Relaxed surfaces of ScCuSb (P63mc)

Miller indices refer to the conventional cell with roughly a = 4.2 Å, c = 22.9 Å. A slab's termination, or an adsorbate's site, needn't be the most stable one. Unless it was free, the lattice is the bulk crystal's, which may come from another functional.

A (0001) slab (12 Cu, 12 Sb and 12 Sc atoms), relaxed in PBEsol with the first 22 atoms held:
36
Lattice="4.2153 0 0 0 7.3011 0 0 0 37.878" pbc="T T F"
Sb 0 2.434 12.892
Sb 2.108 6.084 12.892
Cu 2.108 1.217 13.771
Cu 0 4.867 13.771
Sc 0 0 15.012
Sc 2.108 3.651 15.012
Cu 2.108 1.217 16.201
Cu 0 4.867 16.201
Sb 0 2.434 17.137
Sb 2.108 6.084 17.137
Sc 2.108 1.217 18.939
Sc 0 4.867 18.939
Sb 0 0 20.683
Sb 2.108 3.651 20.683
Cu 2.108 1.217 21.654
Cu 0 4.867 21.654
Sc 0 2.434 22.548
Sc 2.108 6.084 22.548
Sb 2.108 1.217 24.381
Sb 0 4.867 24.381
Cu 0 2.434 25.26
Cu 2.108 6.084 25.26
Sc 2.108 6.006 7.707
Sb 0 0.006 9.148
Sb 2.108 3.621 9.129
Cu 0 2.426 9.969
Cu 2.108 6.069 10.254
Sc 2.108 1.27 11.016
Sc 0 4.799 11.07
Sc 2.108 3.675 26.537
Sc 0 7.274 26.552
Cu 0 2.448 27.628
Cu 2.108 6.088 27.744
Sb 2.108 1.211 28.683
Sb 0 4.912 28.667
Sc 0 2.577 30.12

A (0001) slab (6 Cu, 6 Sb and 6 Sc atoms), relaxed in PBEsol with the first 10 atoms held:
18
Lattice="4.2153 0 0 -2.1076 3.6505 0 0 0 36.134" pbc="T T F"
Cu 2.108 1.217 12.028
Sc 0 0 13.268
Cu 2.108 1.217 14.457
Sb 0 2.434 15.393
Sc 2.108 1.217 17.195
Sb 0 0 18.939
Cu 2.108 1.217 19.91
Sc 0 2.434 20.804
Sb 2.108 1.217 22.637
Cu 0 2.434 23.517
Sb 0 0 7.51
Cu 0 2.434 8.288
Sc 2.108 1.217 9.29
Sb 0 2.434 11.142
Sc 0 0 24.756
Cu 0 2.434 25.936
Sb 2.108 1.217 26.947
Sc 0 2.434 28.594

A (10-13) slab (24 Cu, 24 Sb and 24 Sc atoms), relaxed in PBEsol with the first 35 atoms held:
72
Lattice="4.2153 0 0 2.1076 25.4544 0 0 0 29.6761" pbc="T T F"
Cu 2.108 8.842 11.791
Sb 4.215 17.797 12.014
Cu 2.108 21.308 12.34
Sc 4.215 7.245 12.378
Sb 2.108 4.808 12.564
Sc 4.215 2.63 12.874
Sc 2.108 11.314 12.969
Sb 2.108 0.423 13.17
Sc 4.215 15.095 13.423
Sc 2.108 23.779 13.518
Sb 4.215 21.629 13.841
Cu 4.215 5.079 14.041
Sc 2.108 19.187 14.025
Cu 2.108 13.765 14.137
Sb 2.108 8.64 14.39
Cu 4.215 17.544 14.59
Cu 4.215 0.776 14.686
Sb 4.215 12.365 14.817
Cu 4.215 7.272 15.086
Sb 2.108 16.226 15.31
Cu 4.215 19.737 15.635
Sc 2.108 5.675 15.673
Sb 4.215 3.237 15.859
Sc 2.108 1.059 16.169
Sc 4.215 9.743 16.264
Sb 2.108 24.307 16.465
Sc 2.108 13.525 16.718
Sc 4.215 22.209 16.813
Sb 2.108 20.059 17.137
Cu 2.108 3.508 17.336
Sc 4.215 17.617 17.321
Cu 4.215 12.194 17.432
Sb 4.215 7.07 17.686
Cu 2.108 15.973 17.885
Cu 4.215 24.659 17.981
Cu 4.215 8.382 7.811
Sb 2.108 12.109 7.923
Cu 4.215 10.691 7.952
Cu 4.215 3.863 8.225
Sb 4.215 6.279 9.133
Sc 2.108 9.401 9.171
Sc 2.108 4.231 9.721
Sc 4.215 12.847 9.74
Sb 4.215 1.828 9.755
Sc 2.108 16.712 10.139
Sc 4.215 25.038 10.449
Sb 2.108 23.072 10.461
Cu 2.108 6.737 10.64
Cu 4.215 15.375 10.719
Sc 4.215 20.818 10.856
Sb 4.215 10.245 11.173
Cu 2.108 19.138 11.245
Cu 2.108 2.227 11.326
Sb 2.108 14.002 11.521
Sb 2.108 10.853 18.166
Cu 2.108 5.682 18.385
Sb 4.215 14.608 18.614
Sc 4.215 3.953 18.812
Cu 2.108 18.176 18.976
Sb 2.108 1.661 19.239
Sc 2.108 8.281 19.487
Sc 2.108 25.015 19.486
Sc 2.108 20.873 19.869
Sb 4.215 22.904 19.881
Sc 4.215 11.91 20.172
Sb 4.215 18.8 20.404
Sc 2.108 15.741 20.487
Cu 2.108 10.562 21.184
Sb 4.215 9.13 21.265
Cu 4.215 14.355 21.379
Cu 4.215 16.704 21.777
Sb 2.108 13.027 21.989

A (10-10) slab (18 Cu, 18 Sb and 18 Sc atoms), relaxed in PBEsol:
54
Lattice="4.2153 0 0 0 22.978 0 0 0 25.8516" pbc="T T F"
Sb 0 5.688 7.469
Sc 0 11.507 7.937
Cu 2.108 6.955 8.136
Sb 2.108 9.49 8.63
Sb 2.108 13.487 8.727
Sc 2.108 18.91 8.721
Cu 2.108 21.831 8.72
Cu 2.108 1.248 8.777
Sc 2.108 4.217 8.859
Cu 0 17.888 9.643
Sb 0 20.764 9.606
Sb 0 2.287 9.74
Sc 0 7.521 9.755
Sc 0 15.285 9.959
Cu 0 10.188 10.1
Cu 0 12.638 10.16
Sc 2.108 0.03 11.047
Sb 2.108 17.076 11.052
Sb 2.108 5.862 11.179
Sc 2.108 11.433 11.314
Sc 0 19.002 12.088
Cu 0 21.716 12.107
Cu 0 1.216 12.15
Sc 0 3.981 12.234
Cu 0 6.707 12.39
Sb 0 9.319 12.496
Sb 0 13.656 12.496
Sb 2.108 2.167 13.356
Sb 2.108 20.808 13.356
Cu 2.108 18.196 13.462
Sc 2.108 15.47 13.618
Cu 2.108 10.227 13.745
Cu 2.108 12.705 13.701
Sc 2.108 7.513 13.764
Sc 0 22.922 14.538
Sb 0 17.351 14.672
Sb 0 5.587 14.799
Sc 0 11.519 14.805
Cu 2.108 1.149 15.691
Cu 2.108 21.677 15.752
Sc 2.108 3.796 15.892
Sb 2.108 13.776 16.111
Sc 2.108 19.01 16.097
Cu 2.108 6.399 16.209
Sb 2.108 9.275 16.245
Sc 0 15.706 16.993
Sb 0 1.998 17.125
Sc 0 7.421 17.131
Cu 0 10.342 17.131
Cu 0 12.737 17.075
Sb 0 20.979 17.221
Cu 0 18.444 17.715
Sc 2.108 0.018 17.914
Sb 2.108 17.177 18.383

A (10-12) slab (18 Cu, 18 Sb and 18 Sc atoms), relaxed in PBEsol with the first 23 atoms held:
54
Lattice="4.2153 0 0 0 24.11 0 0 0 25.3374" pbc="T T F"
Cu 0 23.786 10.732
Sb 2.108 4.316 10.929
Sb 0 16.371 10.929
Sb 2.108 20.263 10.889
Sb 2.108 12.623 11.015
Cu 0 9.047 11.156
Sc 0 2.285 11.561
Cu 0 11.362 11.891
Sb 2.108 0.199 12.175
Cu 0 4.872 12.383
Sc 2.108 9.86 12.691
Sc 0 13.972 12.72
Sc 2.108 17.78 12.654
Sc 0 21.915 12.691
Sb 0 7.471 13.209
Cu 0 16.559 13.543
Cu 2.108 20.365 13.475
Sc 2.108 5.356 13.813
Cu 2.108 22.68 14.211
Sb 0 3.21 14.408
Sb 2.108 15.265 14.408
Sb 0 19.158 14.368
Sb 0 11.517 14.494
Sb 0 5.1 7.511
Sb 0 13.87 7.676
Cu 2.108 10.237 7.922
Cu 2.108 12.553 8.187
Sc 2.108 3.194 8.302
Cu 2.108 6.029 8.619
Sb 0 1.198 8.67
Sc 0 18.907 9.215
Sc 0 11.215 9.271
Sc 2.108 15.057 9.286
Sc 2.108 23.147 9.32
Sb 2.108 8.458 9.688
Cu 2.108 17.659 9.949
Cu 0 21.488 9.948
Sc 0 6.422 10.208
Cu 2.108 7.941 14.594
Sc 2.108 1.189 14.961
Cu 2.108 10.251 15.369
Sb 0 23.35 15.632
Cu 2.108 3.694 15.941
Sc 0 8.65 16.009
Sc 2.108 12.948 16.136
Sc 2.108 20.536 16.086
Sc 0 16.596 16.277
Sb 2.108 6.52 16.767
Sc 0 4.631 17.035
Cu 0 19.181 17.105
Cu 0 21.529 17.368
Cu 2.108 15.433 17.494
Sb 0 14.028 17.782
Sb 2.108 17.987 17.898

A (10-14) slab (24 Cu, 24 Sb and 24 Sc atoms), relaxed in PBEsol with the first 30 atoms held:
72
Lattice="4.2153 0 0 0 27.2252 0 0 0 27.8098" pbc="T T F"
Sb 2.108 6.936 11.619
Cu 2.108 12.054 11.987
Cu 0 5.494 12.144
Sb 0 1.395 12.423
Sc 2.108 3.837 12.533
Sb 0 10.581 12.493
Sc 2.108 17.45 12.533
Sb 0 24.194 12.493
Sc 2.108 26.421 12.467
Sb 0 19.896 12.646
Sc 2.108 22.07 12.585
Cu 0 15.75 12.895
Sb 2.108 14.355 13.45
Sc 0 7.804 13.612
Cu 2.108 1.485 13.922
Cu 2.108 24.361 14.041
Cu 0 17.801 14.198
Sc 2.108 11.503 14.521
Sb 0 4.978 14.7
Cu 0 10.096 15.068
Cu 2.108 3.536 15.225
Sc 0 24.463 15.548
Sb 2.108 26.662 15.504
Sc 0 1.879 15.614
Sb 2.108 8.624 15.574
Sc 0 15.492 15.614
Sb 2.108 22.236 15.574
Sb 2.108 17.938 15.727
Sc 0 20.112 15.666
Cu 2.108 13.792 15.976
Sc 0 11.614 7.924
Cu 2.108 0.973 7.982
Cu 2.108 5.452 7.966
Sc 2.108 15.562 8.375
Sb 0 8.912 8.498
Cu 0 14.151 8.679
Cu 2.108 7.551 8.974
Sb 2.108 3.26 9.187
Sb 2.108 26 9.272
Sb 2.108 12.698 9.446
Sc 0 1.14 9.516
Sb 2.108 21.742 9.477
Sc 0 5.975 9.563
Sc 0 19.515 9.594
Sc 0 23.694 9.695
Cu 2.108 17.814 9.75
Sb 0 16.403 10.333
Sc 2.108 9.8 10.48
Cu 0 3.478 10.785
Cu 0 26.205 10.886
Cu 2.108 19.767 11.173
Sc 0 13.528 11.368
Sb 0 12.343 16.534
Sc 2.108 5.835 16.799
Cu 0 26.673 16.991
Cu 0 22.419 17.122
Cu 2.108 15.846 17.324
Sc 0 9.441 17.716
Sb 2.108 2.926 17.805
Cu 0 1.522 18.195
Sc 2.108 13.261 18.531
Sc 2.108 18.405 18.539
Sc 2.108 26.925 18.479
Sb 0 6.579 18.627
Cu 2.108 8.006 18.598
Sc 2.108 22.549 18.651
Sb 0 24.671 18.691
Sb 0 16.282 18.823
Sb 0 20.42 18.787
Cu 0 11.754 19.209
Sb 2.108 10.369 19.642
Cu 0 14.029 19.935

A (11-20) slab (30 Cu, 30 Sb and 30 Sc atoms), relaxed in PBEsol:
90
Lattice="7.3011 0 0 0 22.978 0 0 0 23.3306" pbc="T T F"
Sb 0.004 5.743 7.316
Cu 2.43 6.712 7.325
Sb 2.517 9.402 7.266
Sb 7.297 17.232 7.316
Cu 4.871 18.201 7.325
Sb 4.784 20.891 7.266
Sb 4.736 2.086 7.404
Cu 4.978 10.306 7.424
Sb 2.565 13.575 7.404
Cu 2.323 21.795 7.424
Cu 2.303 1.175 7.485
Sc 4.925 7.594 7.458
Cu 4.998 12.664 7.485
Sc 2.376 19.083 7.458
Sc 7.027 0.022 7.576
Sc 0.275 11.511 7.576
Sc 2.4 3.953 7.803
Sc 4.901 15.442 7.803
Sc 6.041 3.905 9.411
Sc 1.26 15.394 9.411
Sb 3.712 5.768 9.539
Cu 6.189 6.629 9.536
Sc 1.317 7.578 9.48
Sb 6.208 9.358 9.512
Sc 3.777 11.48 9.549
Sb 3.59 17.257 9.539
Cu 1.112 18.118 9.536
Sc 5.984 19.067 9.48
Sb 1.093 20.847 9.512
Sc 3.524 22.969 9.549
Cu 5.918 1.199 9.607
Sb 1.079 2.106 9.583
Cu 1.378 10.234 9.561
Cu 1.384 12.688 9.607
Sb 6.223 13.595 9.583
Cu 5.924 21.723 9.561
Cu 2.338 1.188 11.665
Sb 4.761 2.186 11.665
Sc 2.416 3.948 11.665
Sb 0.04 5.67 11.665
Cu 2.483 6.67 11.665
Sc 4.968 7.551 11.665
Sb 2.551 9.35 11.665
Cu 4.993 10.24 11.665
Sc 0.119 11.481 11.665
Cu 4.963 12.677 11.665
Sb 2.54 13.675 11.665
Sc 4.885 15.437 11.665
Sb 7.261 17.159 11.665
Cu 4.818 18.159 11.665
Sc 2.333 19.04 11.665
Sb 4.75 20.839 11.665
Cu 2.308 21.729 11.665
Sc 7.182 22.97 11.665
Cu 5.918 1.199 13.724
Sb 1.079 2.106 13.748
Cu 1.384 12.688 13.724
Sb 6.223 13.595 13.748
Sb 3.712 5.768 13.791
Cu 6.189 6.629 13.794
Sb 6.208 9.358 13.819
Cu 1.378 10.234 13.77
Sc 3.777 11.48 13.781
Sb 3.59 17.257 13.791
Cu 1.112 18.118 13.794
Sb 1.093 20.847 13.819
Cu 5.924 21.723 13.77
Sc 3.524 22.969 13.781
Sc 6.041 3.905 13.919
Sc 1.317 7.578 13.85
Sc 1.26 15.394 13.919
Sc 5.984 19.067 13.85
Sc 2.4 3.953 15.528
Sc 4.901 15.442 15.528
Sc 7.027 0.022 15.754
Cu 2.303 1.175 15.846
Sc 0.275 11.511 15.754
Cu 4.998 12.664 15.846
Sb 4.736 2.086 15.927
Sc 4.925 7.594 15.873
Cu 4.978 10.306 15.907
Sb 2.565 13.575 15.927
Sc 2.376 19.083 15.873
Cu 2.323 21.795 15.907
Sb 0.004 5.743 16.014
Cu 2.43 6.712 16.006
Sb 7.297 17.232 16.014
Cu 4.871 18.201 16.006
Sb 2.517 9.402 16.064
Sb 4.784 20.891 16.064

A (10-11) slab (18 Cu, 18 Sb and 18 Sc atoms), relaxed in PBEsol with the first 24 atoms held:
54
Lattice="4.2153 0 0 2.1076 23.2662 0 0 0 27.5186" pbc="T T F"
Cu 4.215 0.428 11.554
Cu 4.215 17.541 11.809
Sc 4.215 3.132 11.983
Sc 2.108 10.791 11.968
Sb 4.215 20.234 12.236
Cu 4.215 5.813 12.409
Sb 4.215 8.506 12.837
Sb 2.108 1.161 12.903
Sb 2.108 16.392 12.858
Sb 4.215 12.699 13.503
Sc 2.108 6.505 13.752
Sc 2.108 22.137 13.771
Cu 2.108 9.184 14.177
Sc 4.215 18.043 14.352
Cu 2.108 11.583 14.558
Sb 4.215 4.472 14.661
Cu 4.215 20.721 14.778
Sc 2.108 14.287 14.988
Cu 4.215 23.121 15.159
Cu 2.108 16.969 15.414
Sc 2.108 2.559 15.589
Sc 4.215 10.218 15.574
Sb 2.108 19.661 15.842
Cu 2.108 5.24 16.015
Sb 4.215 5.306 7.613
Cu 2.108 6.443 8.529
Sc 2.108 3.559 8.648
Sb 2.108 9 9.209
Sb 4.215 1.634 9.297
Sc 4.215 7.079 10.03
Sb 2.108 13.339 10.099
Sc 4.215 22.854 10.248
Cu 4.215 9.731 10.513
Sc 2.108 18.637 10.802
Cu 4.215 12.138 10.908
Sb 2.108 5.108 11.07
Cu 2.108 21.303 11.12
Sc 4.215 14.837 11.43
Sb 2.108 7.895 16.435
Sb 4.215 0.726 16.484
Sb 4.215 15.883 16.491
Sb 2.108 12.161 17.121
Sc 4.215 5.935 17.333
Sc 4.215 21.283 17.339
Cu 4.215 8.56 17.827
Cu 4.215 11.028 18.141
Sc 2.108 17.431 18.132
Sc 4.215 13.817 18.525
Cu 2.108 20.099 18.549
Cu 2.108 22.454 18.471
Sc 2.108 9.666 18.861
Cu 4.215 16.463 19.518
Sb 4.215 19.05 19.527
Sb 2.108 15.114 20.009

A (11-21) slab (30 Cu, 30 Sb and 30 Sc atoms), relaxed in PBEsol with the first 34 atoms held:
90
Lattice="7.3011 0 0 3.6505 23.0744 0 0 0 25.2296" pbc="T T F"
Sb 3.651 16.913 10.758
Cu 8.518 17.88 10.846
Sc 6.084 18.77 10.928
Sb 8.518 20.595 11.095
Cu 6.084 21.471 11.176
Sc 3.651 22.706 11.289
Cu 2.434 0.816 11.398
Sb 4.867 1.748 11.483
Sc 2.434 3.543 11.648
Sb 7.301 5.279 11.807
Cu 2.434 6.246 11.896
Sc 4.867 7.137 11.977
Sb 2.434 8.961 12.145
Cu 4.867 9.838 12.225
Sc 7.301 11.073 12.338
Cu 4.867 12.257 12.447
Sb 2.434 13.189 12.533
Sc 4.867 14.984 12.697
Sb 7.301 16.72 12.856
Cu 4.867 17.687 12.945
Sc 9.735 18.578 13.027
Sb 4.867 20.402 13.194
Cu 9.735 21.279 13.274
Sc 7.301 22.514 13.388
Cu 6.084 0.624 13.496
Sb 1.217 1.556 13.582
Sc 6.084 3.35 13.746
Sb 3.651 5.087 13.906
Cu 6.084 6.054 13.994
Sc 1.217 6.944 14.076
Sb 6.084 8.769 14.244
Cu 8.518 9.645 14.324
Sc 3.651 10.88 14.437
Cu 8.518 12.065 14.546
Cu 1.942 6.915 7.188
Sb 6.855 5.73 7.414
Sb 2.348 9.512 7.727
Sc 1.945 4.33 7.944
Sc 4.485 7.47 7.934
Cu 4.839 10.248 8.025
Sc 7.439 11.491 8.284
Cu 4.886 12.602 8.283
Sb 2.476 13.557 8.305
Sb 7.358 17.17 8.568
Cu 4.941 18.115 8.696
Sc 4.91 15.335 8.791
Sc 9.768 18.996 8.855
Sb 4.915 20.789 8.854
Cu 9.774 21.685 9.079
Cu 6.089 0.969 9.298
Sb 1.262 1.856 9.256
Sc 7.248 22.824 9.317
Sc 6.25 3.702 9.668
Sc 1.378 7.286 9.661
Sb 3.753 5.393 9.808
Cu 6.159 6.465 9.798
Sb 6.105 9.104 9.975
Cu 8.55 9.979 10.123
Sc 3.666 11.236 10.23
Cu 8.585 12.43 10.392
Sb 6.141 13.353 10.46
Sc 8.527 15.15 10.491
Sb 6.117 12.992 14.618
Sc 8.53 14.752 14.916
Sb 3.626 16.607 14.994
Cu 8.473 17.482 15.061
Sc 6.049 18.418 15.199
Sb 8.506 20.196 15.322
Cu 6.043 21.061 15.36
Cu 2.42 0.427 15.5
Sc 3.653 22.356 15.506
Sb 4.796 1.447 15.655
Sc 2.219 3.142 15.797
Sb 7.166 4.967 16.125
Sc 4.799 6.815 16.126
Cu 2.312 5.91 16.152
Cu 4.844 9.504 16.426
Sc 7.454 10.701 16.444
Sb 2.385 8.569 16.495
Cu 4.899 11.856 16.611
Sc 4.882 14.652 16.606
Sb 2.479 12.758 16.777
Sb 7.351 16.398 17.187
Sc 9.754 18.325 17.205
Cu 4.922 17.364 17.263
Sc 7.173 22.21 17.415
Cu 9.788 21.056 17.525
Cu 6.149 0.379 17.563
Sb 4.912 20.029 17.565
Sb 1.315 1.079 17.751

A (11-22) slab (30 Cu, 30 Sb and 30 Sc atoms), relaxed in PBEsol with the first 34 atoms held:
90
Lattice="7.3011 0 0 0 23.3614 0 0 0 24.9401" pbc="T T F"
Cu 1.217 9.717 10.664
Cu 2.434 21.398 10.664
Sc 3.651 10.937 10.887
Sc 0 22.618 10.887
Cu 2.434 0.426 11.102
Cu 1.217 12.107 11.102
Sb 4.867 1.347 11.271
Sb 6.084 13.027 11.271
Sc 2.434 3.119 11.596
Sc 1.217 14.8 11.596
Sb 0 4.834 11.911
Sb 3.651 16.515 11.911
Cu 2.434 5.789 12.086
Cu 1.217 17.47 12.086
Sc 4.867 6.669 12.247
Sc 6.084 18.349 12.247
Sb 2.434 8.471 12.578
Sb 1.217 20.152 12.578
Cu 4.867 9.337 12.737
Cu 6.084 21.017 12.737
Sc 0 10.557 12.961
Sc 3.651 22.237 12.961
Cu 6.084 0.046 13.175
Cu 4.867 11.726 13.175
Sb 1.217 0.966 13.344
Sb 2.434 12.647 13.344
Sc 6.084 2.739 13.669
Sc 4.867 14.419 13.669
Sb 3.651 4.454 13.984
Sb 0 16.135 13.984
Cu 6.084 5.409 14.159
Cu 4.867 17.089 14.159
Sc 1.217 6.288 14.32
Sc 2.434 17.969 14.32
Cu 1.911 6.887 7.456
Cu 1.739 18.567 7.456
Sb 6.838 5.674 7.573
Sb 4.114 17.354 7.573
Sc 1.943 4.254 7.979
Sc 1.707 15.935 7.979
Sc 4.459 7.362 8.236
Sb 2.296 9.418 8.227
Sc 6.492 19.042 8.236
Sb 1.354 21.099 8.227
Cu 4.772 10.116 8.587
Cu 6.18 21.797 8.587
Cu 6.125 0.77 9.023
Sc 0.004 11.269 8.965
Cu 4.827 12.451 9.023
Sc 3.646 22.95 8.965
Sb 1.281 1.682 9.078
Sb 2.369 13.363 9.078
Sc 6.246 3.457 9.635
Sc 4.706 15.138 9.635
Sb 3.75 5.134 9.933
Sb 7.202 16.815 9.933
Cu 6.155 6.204 10.014
Sc 1.369 7.049 9.959
Cu 4.797 17.884 10.014
Sc 2.281 18.73 9.959
Sb 6.072 8.814 10.426
Sb 4.879 20.495 10.426
Sb 6.084 8.074 14.668
Sb 4.868 19.755 14.668
Cu 1.246 8.917 14.788
Cu 2.404 20.597 14.788
Sc 3.647 10.201 15.051
Cu 1.231 11.34 15.149
Sc 0.004 21.881 15.051
Cu 2.42 23.02 15.149
Sb 4.793 0.671 15.397
Sb 6.158 12.352 15.397
Sc 2.204 2.341 15.697
Sc 1.447 14.022 15.697
Sb 7.15 4.141 16.188
Sb 3.802 15.821 16.188
Cu 2.302 5.073 16.295
Sc 4.778 6.037 16.337
Cu 1.349 16.753 16.295
Sc 6.174 17.718 16.337
Sb 2.347 7.682 16.88
Cu 4.78 8.719 16.949
Sc 0.12 9.884 16.94
Sb 1.303 19.363 16.88
Cu 6.171 20.4 16.949
Sc 3.53 21.565 16.94
Cu 4.806 11.103 17.201
Cu 6.146 22.784 17.201
Sb 1.317 0.1 17.452
Sb 2.334 11.781 17.452

A (11-23) slab (36 Cu, 36 Sb and 36 Sc atoms), relaxed in PBEsol with the first 45 atoms held:
108
Lattice="7.3011 0 0 3.6505 23.8321 0 0 0 28.3984" pbc="T T F"
Cu 9.735 22.199 11.804
Sb 2.434 6.813 11.942
Sb 3.651 14.884 11.977
Sb 4.867 23.102 12.052
Cu 4.867 7.661 12.175
Cu 8.518 15.82 12.234
Sc 6.084 1.007 12.53
Sc 7.301 8.857 12.504
Sc 6.084 16.682 12.472
Cu 4.867 10.004 12.82
Sb 3.651 2.688 12.993
Sb 8.518 18.449 12.958
Sb 2.434 10.906 13.068
Cu 6.084 19.297 13.191
Cu 6.084 3.624 13.251
Sc 1.217 4.487 13.488
Sc 4.867 12.643 13.546
Sc 3.651 20.493 13.52
Cu 6.084 21.64 13.836
Sb 6.084 6.253 13.974
Sb 7.301 14.325 14.009
Sb 8.518 22.543 14.084
Cu 1.217 7.102 14.207
Cu 4.867 15.261 14.267
Sc 3.651 8.298 14.537
Sc 9.735 16.123 14.504
Sc 2.434 0.448 14.562
Cu 8.518 9.444 14.852
Sb 7.301 2.129 15.025
Sb 4.867 17.89 14.99
Sb 6.084 10.347 15.1
Cu 9.735 18.738 15.223
Cu 2.434 3.065 15.283
Sc 4.867 3.927 15.52
Sc 8.518 12.084 15.578
Sc 7.301 19.934 15.553
Cu 9.735 21.081 15.868
Sb 2.434 5.694 16.006
Sb 3.651 13.766 16.041
Sb 4.867 21.983 16.116
Cu 4.867 6.543 16.24
Cu 8.518 14.702 16.299
Sc 6.084 15.564 16.536
Sc 7.301 7.739 16.569
Sc 9.735 23.721 16.594
Sb 4.216 16.065 7.704
Cu 9.11 17.256 7.758
Sc 9.186 14.57 8.125
Sc 6.543 17.716 8.551
Sb 3.167 3.922 8.75
Sb 8.688 19.745 8.699
Cu 5.559 5.124 8.762
Sc 5.56 2.468 9.045
Sb 2.518 11.986 9.021
Cu 6.211 20.443 9.126
Sc 8.086 5.546 9.603
Sc 3.654 21.551 9.608
Sb 5.936 7.582 9.73
Sc 4.802 13.604 9.72
Cu 6.121 22.727 9.771
Sb 8.582 23.621 9.902
Sb 7.239 15.341 10.045
Cu 8.418 8.222 10.222
Cu 4.83 16.377 10.189
Sc 9.632 17.227 10.255
Sc 3.733 9.599 10.511
Sc 2.598 1.518 10.629
Cu 8.527 10.54 10.722
Sb 4.9 18.97 10.837
Sb 6.114 11.412 11.029
Sb 7.395 3.156 11.069
Cu 2.491 4.237 11.229
Cu 9.736 19.809 11.153
Sc 5.002 5.059 11.267
Sc 8.531 13.155 11.484
Sc 7.319 21.032 11.486
Cu 4.883 8.899 16.869
Sb 8.529 17.3 17.047
Sb 3.61 1.567 17.149
Sb 2.468 9.845 17.176
Cu 6.066 18.141 17.224
Cu 6.067 2.491 17.344
Sc 5.046 11.567 17.54
Sc 1.214 3.37 17.605
Sc 3.662 19.392 17.606
Cu 6.079 20.522 17.802
Sb 6.048 5.098 18.036
Sb 8.456 21.505 18.145
Sb 7.437 13.259 18.213
Cu 1.272 5.955 18.259
Cu 4.989 14.182 18.409
Sc 3.659 7.188 18.503
Sc 2.517 15.109 18.543
Sc 5.859 23.132 18.606
Cu 8.481 8.33 18.827
Sb 7.161 1.041 19.242
Sb 6.145 9.357 19.156
Sb 4.956 16.73 19.202
Cu 9.822 17.746 19.364
Cu 2.297 1.963 19.473
Sc 7.183 18.906 19.463
Sc 4.805 2.851 19.63
Cu 9.804 20.096 19.826
Sb 4.976 20.746 20.14
Sb 2.32 4.527 20.248
Cu 4.737 5.453 20.331
Sc 7.263 6.439 20.367
Cu 5.011 7.745 20.737

A (20-23) slab (36 Cu, 36 Sb and 36 Sc atoms), relaxed in PBEsol with the first 53 atoms held:
108
Lattice="4.2153 0 0 2.1076 47.2429 0 0 0 28.5834" pbc="T T F"
Cu 2.108 34.984 11.809
Sc 2.108 45.567 11.829
Sb 4.215 19.742 11.929
Sc 2.108 25.907 12.147
Sc 4.215 41.44 12.096
Sb 2.108 15.863 12.256
Sc 2.108 5.937 12.392
Sc 2.108 37.647 12.443
Sb 4.215 12.132 12.617
Sc 4.215 33.545 12.717
Cu 4.215 44.078 12.725
Cu 2.108 28.548 12.777
Sb 4.215 23.872 12.913
Cu 2.108 8.576 13.021
Sb 4.215 3.841 13.143
Cu 2.108 40.288 13.073
Cu 4.215 46.442 13.288
Sb 2.108 31.2 13.409
Cu 2.108 10.939 13.584
Sc 2.108 21.522 13.604
Sb 2.108 42.94 13.705
Sc 2.108 1.862 13.923
Sc 4.215 17.395 13.872
Sb 4.215 39.061 14.031
Sc 2.108 13.602 14.219
Sc 4.215 29.135 14.168
Sb 2.108 35.33 14.393
Sc 4.215 9.5 14.492
Cu 4.215 20.034 14.501
Cu 2.108 4.503 14.552
Sb 2.108 47.07 14.689
Cu 2.108 16.243 14.848
Cu 4.215 31.774 14.796
Sb 2.108 27.039 14.919
Cu 4.215 22.397 15.064
Sb 2.108 7.155 15.184
Cu 4.215 34.137 15.36
Sc 4.215 44.721 15.38
Sb 2.108 18.896 15.48
Sc 2.108 40.593 15.647
Sc 4.215 25.06 15.698
Sb 4.215 15.017 15.807
Sc 4.215 5.091 15.943
Sc 4.215 36.801 15.994
Sb 2.108 11.285 16.169
Cu 4.215 27.701 16.328
Sc 2.108 32.698 16.268
Cu 2.108 43.232 16.276
Sb 2.108 23.026 16.464
Cu 4.215 7.729 16.572
Cu 4.215 39.441 16.624
Sb 2.108 2.994 16.695
Cu 2.108 45.595 16.839
Cu 2.108 6.301 7.655
Sb 2.108 8.847 7.907
Sc 4.215 6.966 8.995
Sb 2.108 13.049 9.227
Cu 4.215 9.535 9.304
Cu 4.215 29.611 9.34
Sb 2.108 4.523 9.511
Sb 4.215 32.136 9.686
Cu 4.215 11.837 10.001
Sc 2.108 18.265 10.335
Sc 4.215 22.308 10.332
Sc 4.215 2.448 10.641
Sc 4.215 14.442 10.701
Sc 2.108 30.182 10.72
Sc 2.108 10.35 10.85
Cu 2.108 20.881 10.897
Cu 4.215 5.23 10.95
Sb 4.215 36.207 11.02
Sb 2.108 0.508 11.065
Cu 2.108 32.708 11.13
Cu 4.215 17.086 11.174
Sb 4.215 27.87 11.246
Cu 2.108 23.29 11.492
Sb 4.215 8 11.654
Sb 4.215 30.291 16.958
Cu 4.215 10.119 17.132
Sc 4.215 1.101 17.222
Sc 4.215 20.635 17.212
Sb 4.215 42.044 17.274
Sc 2.108 16.488 17.566
Sb 2.108 38.273 17.615
Sc 4.215 12.85 17.719
Sc 2.108 8.707 17.751
Sc 2.108 28.201 17.913
Sb 4.215 34.504 17.963
Cu 2.108 19.159 18.106
Sb 4.215 46.444 18.17
Cu 2.108 30.864 18.37
Sb 4.215 26.289 18.547
Cu 2.108 21.548 18.659
Cu 4.215 15.443 18.909
Cu 2.108 33.29 18.887
Sc 2.108 43.591 18.858
Sb 4.215 18.024 19.041
Sc 2.108 24.329 19.029
Sb 2.108 14.052 19.28
Sc 4.215 39.696 19.374
Sc 4.215 31.857 19.501
Sc 2.108 36.057 19.482
Sb 4.215 22.458 19.786
Cu 4.215 42.351 19.993
Cu 4.215 44.726 19.999
Cu 2.108 38.628 20.678
Sb 2.108 41.209 20.878
Sb 4.215 37.241 21.058
